Relaxed crystal structures

RbCd3V3O11 (P21/c), relaxed in r2SCAN:
{"group": "P2_1/c", "cell": {"a": 8.397, "b": 9.78, "c": 12.615, "beta": 98.39}, "sites": [["Rb", "4e", 0.1107, 0.248, 0.0104], ["Cd", "4e", 0.0811, 0.6247, 0.7616], ["Cd", "4e", 0.4345, 0.6032, 0.6529], ["Cd", "4e", 0.453, 0.6458, 0.9321], ["V", "4e", 0.2211, 0.5668, 0.3948], ["V", "4e", 0.2337, 0.5688, 0.1481], ["V", "4e", 0.3202, 0.1749, 0.2851], ["O", "4e", 0.0361, 0.5019, 0.3773], ["O", "4e", 0.0511, 0.5004, 0.1265], ["O", "4e", 0.1305, 0.2302, 0.2658], ["O", "4e", 0.2152, 0.7425, 0.3976], ["O", "4e", 0.2187, 0.7425, 0.1481], ["O", "4e", 0.3222, 0.5075, 0.7845], ["O", "4e", 0.3215, 0.5156, 0.2824], ["O", "4e", 0.3241, 0.5026, 0.5068], ["O", "4e", 0.3436, 0.5099, 0.0543], ["O", "4e", 0.4152, 0.2324, 0.4082], ["O", "4e", 0.4212, 0.2388, 0.1887]]}

Rb9Tl7V8O28 (P3m1), relaxed in r2SCAN:
{"group": "P3m1", "cell": {"a": 11.95, "c": 7.932}, "sites": [["Rb", "1c", "2/3", "1/3", 0.042], ["Tl", "3d", 0.1677, -0.1677, 0.0717], ["Tl", "1b", "1/3", "2/3", 0.8952], ["Tl", "3d", 0.8373, -0.8373, 0.8897], ["Rb", "1c", "2/3", "1/3", 0.5566], ["Rb", "3d", 0.1676, -0.1676, 0.5683], ["Rb", "1b", "1/3", "2/3", 0.396], ["Rb", "3d", 0.8329, -0.8329, 0.3927], ["V", "1a", 0, 0, 0.2054], ["V", "1a", 0, 0, 0.7509], ["V", "3d", 0.4996, -0.4996, 0.2127], ["V", "3d", 0.5014, -0.5014, 0.7583], ["O", "1a", 0, 0, -0.0231], ["O", "3d", 0.5055, -0.5055, -0.0156], ["O", "3d", 0.0773, -0.0773, 0.2734], ["O", "3d", 0.5744, -0.5744, 0.2895], ["O", "6e", 0.5763, 0.9194, 0.2757], ["O", "3d", 0.9227, -0.9227, 0.6825], ["O", "3d", 0.4234, -0.4234, 0.6943], ["O", "6e", 0.424, 0.0799, 0.6895]]}

Tl12V4As2O21 (P-31m), relaxed in r2SCAN:
{"group": "P-31m", "cell": {"a": 10.319, "c": 7.7}, "sites": [["Tl", "6k", 0.3354, 0, 0.5786], ["Tl", "6k", 0.336, 0, 0.0813], ["As", "2e", 0, 0, 0.2306], ["V", "4h", "1/3", "2/3", 0.2333], ["O", "1a", 0, 0, 0], ["O", "2c", "1/3", "2/3", 0], ["O", "6k", 0.1561, 0, 0.2892], ["O", "12l", 0.4891, 0.6667, 0.3017]]}
